Relaxed structures from a DFT study of Ta(NtBu)(NEt2)3 adsorbed on 4H-SiC(0001), with one OH on each top Si atom

They can include metastable forms and reference structures, such as a clean host or a free molecule. Learned potentials proposed many of the starting structures, and made any amorphous part.

A slab (C104H83N4O22Si88Ta), relaxed in r2SCAN+rVV10 with the first 66 atoms held:
302
Lattice="14.0911 0 0 -4.026 12.7843 0 0 0 35" pbc="T T F"
H 0 0 5
H 3.02 0.581 5
H 6.039 1.162 5
H 9.059 1.743 5
H 12.078 2.324 5
H 1.007 2.905 5
H 4.026 3.486 5
H 7.046 4.067 5
H 10.065 4.649 5
H -1.006 5.23 5
H 2.013 5.811 5
H 5.033 6.392 5
H 8.052 6.973 5
H 11.072 7.554 5
H 0 8.135 5
H 3.02 8.716 5
H 6.039 9.297 5
H 9.059 9.879 5
H -2.013 10.46 5
H 1.007 11.041 5
H 4.026 11.622 5
H 7.046 12.203 5
C 0 0 6.098
C 3.019 0.581 6.098
C 6.039 1.162 6.098
C 9.059 1.743 6.098
C 12.078 2.324 6.098
C 1.006 2.906 6.098
C 4.026 3.487 6.098
C 7.045 4.068 6.098
C 10.065 4.649 6.098
C -1.006 5.23 6.098
C 2.013 5.811 6.098
C 5.032 6.392 6.098
C 8.052 6.973 6.098
C 11.072 7.554 6.098
C 0 8.136 6.098
C 3.019 8.717 6.098
C 6.039 9.298 6.098
C 9.059 9.879 6.098
C -2.013 10.46 6.098
C 1.006 11.041 6.098
C 4.026 11.622 6.098
C 7.045 12.203 6.098
Si 9.394 0 6.729
Si 12.414 0.581 6.729
Si 1.342 1.162 6.729
Si 4.362 1.743 6.729
Si 7.381 2.324 6.729
Si 10.4 2.906 6.729
Si -0.671 3.487 6.729
Si 2.349 4.068 6.729
Si 5.368 4.649 6.729
Si 8.387 5.23 6.729
Si 11.407 5.811 6.729
Si 0.336 6.392 6.729
Si 3.355 6.973 6.729
Si 6.375 7.554 6.729
Si 9.394 8.136 6.729
Si -1.677 8.717 6.729
Si 1.342 9.298 6.729
Si 4.362 9.879 6.729
Si 7.381 10.46 6.729
Si 10.4 11.041 6.729
Si -0.671 11.622 6.729
Si 2.349 12.203 6.729
C 9.395 -0.001 8.617
C 12.413 0.581 8.617
C 1.343 1.161 8.617
C 4.361 1.744 8.617
C 7.382 2.323 8.617
C 10.4 2.906 8.617
C -0.67 3.486 8.617
C 2.348 4.068 8.617
C 5.369 4.648 8.617
C 8.386 5.231 8.617
C 11.408 5.81 8.617
C 0.335 6.393 8.617
C 3.356 6.972 8.617
C 6.374 7.555 8.617
C 9.395 8.134 8.617
C -1.678 8.717 8.617
C 1.343 9.297 8.617
C 4.361 9.88 8.617
C 7.382 10.459 8.617
C 10.4 11.041 8.617
C -0.67 11.621 8.617
C 2.348 12.204 8.617
Si -0.001 0.001 9.245
Si 3.02 0.58 9.245
Si 6.038 1.163 9.245
Si 9.059 1.742 9.246
Si 12.077 2.325 9.245
Si 1.007 2.904 9.245
Si 4.025 3.487 9.245
Si 7.046 4.066 9.245
Si 10.063 4.65 9.245
Si -1.005 5.228 9.245
Si 2.012 5.811 9.245
Si 5.033 6.391 9.246
Si 8.051 6.974 9.246
Si 11.072 7.553 9.246
Si -0.001 8.136 9.245
Si 3.021 8.715 9.245
Si 6.038 9.298 9.246
Si 9.059 9.877 9.245
Si -2.014 10.461 9.245
Si 1.008 11.04 9.245
Si 4.025 11.623 9.246
Si 7.046 12.202 9.246
C -0.002 0.002 11.128
C 3.023 0.577 11.129
C 6.037 1.164 11.128
C 9.061 1.74 11.129
C 12.076 2.326 11.128
C 1.01 2.902 11.129
C 4.023 3.489 11.128
C 7.048 4.064 11.128
C 10.062 4.651 11.128
C -1.003 5.226 11.127
C 2.011 5.813 11.129
C 5.036 6.388 11.129
C 8.051 6.975 11.13
C 11.075 7.55 11.129
C -0.002 8.138 11.127
C 3.024 8.713 11.128
C 6.037 9.3 11.129
C 9.062 9.875 11.128
C -2.015 10.462 11.127
C 1.01 11.037 11.128
C 4.024 11.624 11.129
C 7.049 12.199 11.129
Si 7.712 0.585 11.764
Si 10.74 1.157 11.764
Si -0.339 1.746 11.763
Si 2.688 2.319 11.765
Si 5.699 2.909 11.763
Si 8.727 3.482 11.764
Si 11.738 4.071 11.761
Si 0.675 4.643 11.765
Si 3.687 5.233 11.764
Si 6.714 5.805 11.764
Si 9.727 6.395 11.767
Si -1.337 6.967 11.763
Si 1.675 7.558 11.762
Si 4.702 8.13 11.765
Si 7.713 8.72 11.765
Si 10.74 9.293 11.763
Si -0.339 9.883 11.762
Si 2.689 10.454 11.764
Si 5.7 11.045 11.765
Si 8.727 11.616 11.763
Si -2.352 12.206 11.763
Si 0.675 12.779 11.764
C 11.728 4.074 13.648
C 7.701 0.588 13.655
C 10.741 1.146 13.657
C -0.348 1.75 13.655
C 2.69 2.308 13.657
C 5.687 2.912 13.654
C 8.729 3.471 13.656
C 0.678 4.633 13.659
C 3.677 5.237 13.656
C 6.717 5.793 13.655
C 9.718 6.398 13.662
C -1.333 6.956 13.654
C 1.665 7.562 13.652
C 4.705 8.119 13.657
C 7.703 8.724 13.657
C 10.743 9.282 13.654
C -0.349 9.886 13.652
C 2.691 10.443 13.656
C 5.69 11.049 13.658
C 8.729 11.604 13.654
C -2.362 12.21 13.654
C 0.677 12.767 13.656
Si 14.071 0.003 14.26
Si 3.023 0.558 14.265
Si 6.017 1.167 14.264
Si 9.06 1.721 14.264
Si 12.059 2.331 14.261
Si 1.01 2.882 14.268
Si 4.004 3.492 14.266
Si 7.047 4.043 14.263
Si 10.047 4.651 14.267
Si -1.005 5.204 14.261
Si 1.993 5.818 14.264
Si 5.037 6.368 14.266
Si 8.031 6.978 14.265
Si 11.078 7.533 14.264
Si -0.019 8.141 14.258
Si 3.024 8.693 14.263
Si 6.019 9.303 14.267
Si 9.063 9.855 14.266
Si -2.033 10.464 14.263
Si 1.01 11.017 14.264
Si 4.005 11.628 14.265
Si 7.05 12.181 14.266
O 2.993 0.432 15.914
O 5.888 1.158 15.913
O 9.011 1.594 15.912
O 11.942 2.325 15.907
O 0.981 2.762 15.917
O 3.874 3.483 15.915
O 6.999 3.909 15.911
O 9.922 4.599 15.914
O -1.071 5.058 15.905
O 1.876 5.824 15.913
O 5.012 6.246 15.916
O 7.89 6.958 15.91
O 11.063 7.427 15.911
O -0.141 8.139 15.907
O 2.995 8.568 15.913
O 5.89 9.294 15.916
O 9.034 9.733 15.915
O -2.155 10.452 15.913
O 0.982 10.89 15.913
O 3.88 11.621 15.915
O 7.032 12.06 15.917
O 9.918 12.764 15.908
H 3.835 0.685 16.325
H 0.218 0.772 16.333
H 9.824 1.897 16.346
H 6.251 1.961 16.32
H 1.82 3.018 16.332
H 12.281 3.136 16.319
H 7.828 4.157 16.346
H 4.246 4.278 16.327
H 5.863 6.478 16.321
H 2.246 6.632 16.306
H -2.194 7.713 16.316
H 8.272 7.734 16.348
H 3.841 8.81 16.323
H 0.234 8.938 16.31
H 9.878 9.97 16.329
H 6.258 10.092 16.326
H 1.825 11.139 16.324
H -1.791 11.252 16.323
H 7.891 12.285 16.308
H 4.24 12.427 16.32
H -0.267 5.333 16.37
H 10.378 5.311 16.387
H 8.474 5.259 17.933
H 10.902 1.684 18.037
H 9.821 7.412 18.036
H -0.484 1.98 18.082
H 0.18 6.501 18.072
H -1.573 6.567 18.137
H 1.656 4.938 18.331
H 12.711 0.484 18.359
H -0.523 8.776 18.636
H 9.785 2.875 18.699
C 13.364 1.221 18.828
H 7.147 6 18.839
C -0.673 6.621 18.753
C 8.087 5.45 18.933
H 8.474 8.167 18.918
C 10.492 2.089 18.971
H 0.995 3.431 18.963
C 9.395 7.586 19.025
H 8.951 0.587 19.107
H 0.191 0.708 19.122
C 1.475 4.371 19.245
H 7.888 4.495 19.426
C -0.588 7.999 19.402
H 10.109 8.18 19.601
C 9.769 0.975 19.718
N 11.558 2.719 19.74
H 2.445 4.142 19.692
N -0.714 5.515 19.706
C 9.121 6.253 19.732
N 10.338 5.492 19.807
H 10.433 0.138 19.945
C 12.699 1.855 20.043
H 0.288 8.091 20.047
H -1.477 8.191 20.005
C 0.6 5.145 20.229
Ta 11.752 4.577 20.402
H -0.646 2.456 20.585
H 1.136 6.047 20.561
H 12.404 1.063 20.746
H 9.353 1.345 20.658
H 0.458 4.544 21.137
C 8.581 6.516 21.144
H 7.634 7.061 21.105
H 8.419 5.569 21.664
H 9.296 7.105 21.721
H 11.654 7.162 21.802
N 11.785 4.479 22.418
H -0.827 6.799 22.427
H 11.815 2.388 22.463
H 9.413 3.067 22.578
C -1.878 6.901 22.703
C 11.504 3.218 23.102
C 11.681 5.62 23.318
H -1.974 7.73 23.406
C 10.036 3.021 23.475
H 10.639 5.782 23.631
H 9.887 2.048 23.948
H 12.123 3.161 24.01
H 9.688 3.786 24.169
H 12.246 5.395 24.235

The free adsorbate (C16H39N4Ta), relaxed in r2SCAN+rVV10:
60
C16H39N4Ta
Ta -0.046 -0.116 0.086
C -0.804 3.379 -1.806
C 0.253 2.961 -0.775
C 1.654 3.196 -1.353
C 0.076 3.792 0.502
N 0.09 1.57 -0.47
H -0.718 2.764 -2.703
H -0.682 4.428 -2.085
H -1.805 3.246 -1.393
H 1.808 4.253 -1.584
H 1.789 2.618 -2.269
H 2.416 2.884 -0.636
H 0.835 3.523 1.238
H -0.906 3.601 0.938
H 0.163 4.861 0.288
C -4.219 -0.45 -0.687
C -2.848 -0.168 -1.289
N -1.757 -0.853 -0.606
C -1.843 -2.31 -0.602
C -1.881 -2.942 -1.988
H -4.226 -0.216 0.38
H -4.513 -1.495 -0.806
H -4.978 0.161 -1.179
H -2.636 0.9 -1.236
H -2.861 -0.43 -2.356
H -2.71 -2.644 -0.015
H -0.965 -2.703 -0.067
H -2.798 -2.687 -2.52
H -1.834 -4.03 -1.913
H -1.033 -2.597 -2.583
C 1.923 -3.586 -0.892
C 1.907 -2.359 0.014
N 1.515 -1.12 -0.654
C 2.419 -0.674 -1.707
C 3.802 -0.266 -1.209
H 2.14 -4.484 -0.309
H 2.687 -3.506 -1.666
H 0.958 -3.717 -1.385
H 2.89 -2.246 0.493
H 1.208 -2.534 0.841
H 2.523 -1.452 -2.475
H 1.948 0.18 -2.196
H 4.348 -1.107 -0.778
H 4.402 0.125 -2.034
H 3.715 0.511 -0.447
C 2.09 1.03 2.455
C 0.701 0.704 2.981
N -0.019 -0.202 2.093
C -0.984 -1.046 2.786
C -2.178 -0.283 3.35
H 2.603 1.725 3.123
H 2.028 1.492 1.467
H 2.69 0.122 2.367
H 0.142 1.637 3.14
H 0.794 0.226 3.967
H -1.352 -1.812 2.095
H -0.474 -1.585 3.6
H -2.882 -0.965 3.834
H -1.863 0.454 4.09
H -2.699 0.242 2.546
